Relaxed structures: Fm-3m KCl(100) on R-3m NaInS2(10-14)

8 cells of KCl(100) on 5 of NaInS2(10-14), with [011] along [3-2-1-1]; the film is strained by +0.1% and −3.5% in the plane and +0.6% along its normal. The learned potential PET-MAD placed the film on the substrate, for up to three pairs of terminations. DFT then relaxed up to 6 Å on each side of the interface, with the rest of the substrate held and the rest of the film rigid, and the same atoms of each slab alone.

The interface (48 Cl, 35 In, 48 K, 35 Na and 70 S atoms), relaxed in r2SCAN+rVV10:
236
Lattice="3.8076 7.9018 0 -15.2305 7.9018 0 0 0 50.4" pbc="T T F"
S -13.322 6.941 7.345
S -9.515 6.941 7.345
S -5.707 6.941 7.345
S -1.899 6.941 7.345
S 1.908 6.941 7.345
Na -7.612 4.764 7.506
Na -3.805 4.764 7.506
Na 0.003 4.764 7.506
Na -11.42 12.666 7.506
Na -7.612 12.666 7.506
S -1.905 2.556 7.644
S -13.328 10.458 7.644
S -9.521 10.458 7.644
S -5.713 10.458 7.644
S -1.905 10.458 7.644
In 0.003 0.693 7.781
In -11.42 8.595 7.781
In -7.612 8.595 7.781
In -3.805 8.595 7.781
In 0.003 8.595 7.781
S 0 0.837 10.316
In -1.904 2.686 10.294
Na -9.519 6.601 10.254
Na -5.711 6.601 10.254
Na -1.904 6.601 10.254
Na 1.904 6.601 10.254
S -11.423 8.739 10.316
S -7.615 8.739 10.316
S -3.807 8.739 10.316
S 0 8.739 10.316
In -13.326 10.588 10.294
In -9.519 10.588 10.294
In -5.711 10.588 10.294
In -1.904 10.588 10.294
Na -9.519 14.502 10.254
S -7.615 4.488 10.385
S -3.808 4.488 10.385
S 0 4.488 10.385
S -11.423 12.389 10.385
S -7.615 12.389 10.385
S -1.904 2.686 12.953
S -13.327 10.588 12.953
S -9.519 10.588 12.953
S -5.711 10.588 12.953
S -1.904 10.588 12.953
Na 0 0.563 13.052
In -7.615 4.514 13.052
In -3.808 4.514 13.052
In 0 4.514 13.052
Na -11.423 8.465 13.052
Na -7.615 8.465 13.052
Na -3.808 8.465 13.052
Na 0 8.465 13.052
In -11.423 12.416 13.052
In -7.615 12.416 13.052
S -9.519 6.342 13.15
S -5.711 6.342 13.15
S -1.904 6.342 13.15
S 1.904 6.342 13.15
S -9.519 14.243 13.15
S -7.615 4.521 15.693
S -3.808 4.521 15.693
S 0 4.521 15.693
S -11.423 12.422 15.693
S -7.615 12.422 15.693
Na -1.904 2.398 15.791
In -9.519 6.348 15.791
In -5.711 6.348 15.791
In -1.904 6.348 15.791
In 1.904 6.348 15.791
Na -13.327 10.299 15.791
Na -9.519 10.299 15.791
Na -5.711 10.299 15.791
Na -1.904 10.299 15.791
In -9.519 14.25 15.791
S 0 0.275 15.89
S -11.423 8.176 15.89
S -7.615 8.176 15.89
S -3.808 8.176 15.89
S 0 8.176 15.89
S -9.519 6.355 18.432
S -5.711 6.355 18.432
S -1.904 6.355 18.432
S 1.904 6.355 18.432
S -9.519 14.257 18.432
In 0 0.281 18.531
Na -7.615 4.232 18.531
Na -3.808 4.232 18.531
Na 0 4.232 18.531
In -11.423 8.183 18.531
In -7.615 8.183 18.531
In -3.808 8.183 18.531
In 0 8.183 18.531
Na -11.423 12.134 18.531
Na -7.615 12.134 18.531
S -1.904 2.109 18.63
S -13.327 10.011 18.63
S -9.519 10.011 18.63
S -5.711 10.011 18.63
S -1.904 10.011 18.63
S 0.016 0.31 21.21
S 0.009 3.942 21.234
S -11.424 8.198 21.21
S -7.604 8.197 21.177
S -3.799 8.219 21.206
S -0.025 8.193 21.196
S -11.418 11.865 21.242
S -7.631 11.878 21.249
In -1.908 2.085 21.299
S -3.807 3.925 21.329
S -7.598 3.979 21.277
Na -9.53 6.096 21.34
Na -5.668 6.083 21.329
Na -1.925 6.066 21.341
Na 1.912 6.118 21.294
In -13.31 10 21.279
In -9.527 9.996 21.287
In -5.708 10.033 21.279
In -1.902 10.025 21.285
Na -9.525 14.019 21.343
In 0.04 4.098 23.735
In -7.594 4.116 23.821
In -7.646 11.957 23.773
In -11.44 12.051 23.761
S -1.885 2.177 23.922
In -3.777 3.988 23.937
S -9.519 10.119 23.904
S -5.724 10.143 23.893
Na -7.547 7.912 23.97
S -1.949 10.132 23.996
S -13.276 10.199 23.966
S 1.888 5.837 24.095
Na -0.095 7.91 24.053
Na -3.822 7.962 24.134
S -1.884 5.676 24.242
S -5.645 5.752 24.206
S -9.534 13.649 24.237
S -9.516 5.711 24.251
Na 0.041 0.161 24.387
Na -11.377 7.88 24.433
Cl -3.543 3.27 27.144
Cl 0.269 1.156 27.156
Cl -11.204 7.351 27.23
K -0.716 4.343 27.334
K -6.36 12.164 27.337
K -4.498 6.178 27.374
Cl -1.628 7.341 27.446
Cl -5.419 9.109 27.361
K -12.143 10.248 27.396
K -2.593 10.218 27.405
K -10.17 14.001 27.446
Cl -7.361 5.213 27.532
K -8.301 8.175 27.507
K 1.251 8.157 27.454
Cl -9.199 11.111 27.473
Cl 2.172 5.206 27.634
K 0.284 1.274 30.46
K -3.541 3.259 30.474
Cl -0.692 4.224 30.464
Cl -4.472 6.205 30.504
K -11.144 7.207 30.488
K -1.624 7.211 30.537
Cl 1.237 8.217 30.523
K -5.425 9.178 30.499
Cl -12.101 10.151 30.51
Cl -2.57 10.17 30.524
Cl -6.391 12.153 30.482
Cl -10.185 14.129 30.536
K -7.335 5.223 30.579
K 2.176 5.225 30.617
Cl -8.291 8.19 30.553
K -9.243 11.156 30.554
Cl 0.28 1.273 33.652
Cl -3.527 3.249 33.652
K -0.672 4.237 33.652
Cl -7.335 5.224 33.652
Cl 2.184 5.224 33.652
K -4.479 6.212 33.652
Cl -11.143 7.2 33.652
Cl -1.624 7.2 33.652
K -8.287 8.188 33.652
K 1.232 8.188 33.652
Cl -5.431 9.175 33.652
K -12.094 10.163 33.652
K -2.575 10.163 33.652
Cl -9.239 11.151 33.652
K -6.383 12.138 33.652
K -10.191 14.114 33.652
K 0.28 1.273 36.791
K -3.527 3.249 36.791
Cl -0.672 4.237 36.791
K -7.335 5.224 36.791
K 2.184 5.224 36.791
Cl -4.479 6.212 36.791
K -11.143 7.2 36.791
K -1.624 7.2 36.791
Cl -8.287 8.188 36.791
Cl 1.232 8.188 36.791
K -5.431 9.175 36.791
Cl -12.094 10.163 36.791
Cl -2.575 10.163 36.791
K -9.239 11.151 36.791
Cl -6.383 12.138 36.791
Cl -10.191 14.114 36.791
Cl 0.286 1.28 39.926
Cl -3.522 3.255 39.926
K -0.665 4.243 39.926
Cl -7.33 5.23 39.926
Cl 2.189 5.23 39.926
K -4.473 6.219 39.926
Cl -11.137 7.206 39.926
Cl -1.618 7.206 39.926
K -8.281 8.194 39.926
K 1.238 8.194 39.926
Cl -5.426 9.181 39.926
K -12.088 10.17 39.926
K -2.569 10.17 39.926
Cl -9.234 11.157 39.926
K -6.377 12.145 39.926
K -10.184 14.121 39.926
K 0.28 1.279 43.033
K -3.528 3.254 43.033
K -7.336 5.23 43.033
K 2.183 5.23 43.033
K -11.143 7.205 43.033
K -1.624 7.205 43.033
K -5.432 9.181 43.033
K -9.24 11.156 43.033
Cl -0.672 4.243 43.058
Cl -4.48 6.218 43.058
Cl -8.288 8.194 43.058
Cl 1.231 8.194 43.058
Cl -12.095 10.169 43.058
Cl -2.576 10.169 43.058
Cl -6.384 12.145 43.058
Cl -10.191 14.12 43.058

The strained slab of Fm-3m KCl(100) alone (48 Cl and 48 K atoms), relaxed in r2SCAN+rVV10:
96
Lattice="3.8076 7.9018 0 -15.2305 7.9018 0 0 0 28.8" pbc="T T F"
Cl 0.289 1.281 6.567
Cl -3.523 3.253 6.574
K -0.666 4.243 6.59
Cl -7.328 5.233 6.57
Cl 2.191 5.235 6.564
K -4.472 6.218 6.588
Cl -11.138 7.205 6.569
Cl -1.616 7.206 6.566
K -8.281 8.193 6.607
K 1.239 8.195 6.599
Cl -5.426 9.184 6.565
K -12.089 10.169 6.592
K -2.571 10.17 6.6
Cl -9.236 11.156 6.568
K -6.379 12.142 6.581
K -10.184 14.12 6.598
K 0.287 1.276 9.691
K -3.521 3.25 9.695
Cl -0.666 4.239 9.7
K -7.329 5.224 9.702
K 2.191 5.222 9.701
Cl -4.475 6.215 9.697
K -11.134 7.197 9.692
K -1.616 7.199 9.696
Cl -8.281 8.19 9.704
Cl 1.238 8.188 9.702
K -5.424 9.176 9.69
Cl -12.087 10.162 9.698
Cl -2.57 10.163 9.701
K -9.232 11.154 9.698
Cl -6.378 12.137 9.696
Cl -10.186 14.116 9.7
Cl 0.288 1.269 12.83
Cl -3.52 3.244 12.83
K -0.664 4.232 12.83
Cl -7.328 5.22 12.83
Cl 2.191 5.22 12.83
K -4.472 6.208 12.83
Cl -11.135 7.195 12.83
Cl -1.616 7.195 12.83
K -8.28 8.183 12.83
K 1.24 8.183 12.83
Cl -5.424 9.171 12.83
K -12.087 10.159 12.83
K -2.568 10.159 12.83
Cl -9.231 11.146 12.83
K -6.376 12.134 12.83
K -10.183 14.11 12.83
K 0.288 1.269 15.969
K -3.52 3.244 15.969
Cl -0.664 4.232 15.969
K -7.328 5.22 15.969
K 2.191 5.22 15.969
Cl -4.472 6.208 15.969
K -11.135 7.195 15.969
K -1.616 7.195 15.969
Cl -8.28 8.183 15.969
Cl 1.24 8.183 15.969
K -5.424 9.171 15.969
Cl -12.087 10.159 15.969
Cl -2.568 10.159 15.969
K -9.231 11.146 15.969
Cl -6.376 12.134 15.969
Cl -10.183 14.11 15.969
Cl 0.293 1.275 19.105
Cl -3.515 3.251 19.105
K -0.658 4.239 19.104
Cl -7.323 5.226 19.105
Cl 2.197 5.226 19.105
K -4.466 6.214 19.104
Cl -11.13 7.202 19.105
Cl -1.611 7.202 19.105
K -8.273 8.19 19.104
K 1.246 8.19 19.104
Cl -5.419 9.177 19.105
K -12.081 10.165 19.104
K -2.562 10.165 19.104
Cl -9.226 11.152 19.105
K -6.37 12.141 19.104
K -10.177 14.116 19.104
K 0.287 1.274 22.211
K -3.521 3.25 22.211
Cl -0.665 4.238 22.236
K -7.328 5.225 22.211
K 2.191 5.225 22.211
Cl -4.473 6.214 22.236
K -11.136 7.201 22.211
K -1.617 7.201 22.211
Cl -8.28 8.189 22.236
Cl 1.239 8.189 22.236
K -5.425 9.176 22.211
Cl -12.088 10.165 22.236
Cl -2.569 10.165 22.236
K -9.232 11.152 22.211
Cl -6.377 12.14 22.236
Cl -10.184 14.116 22.236
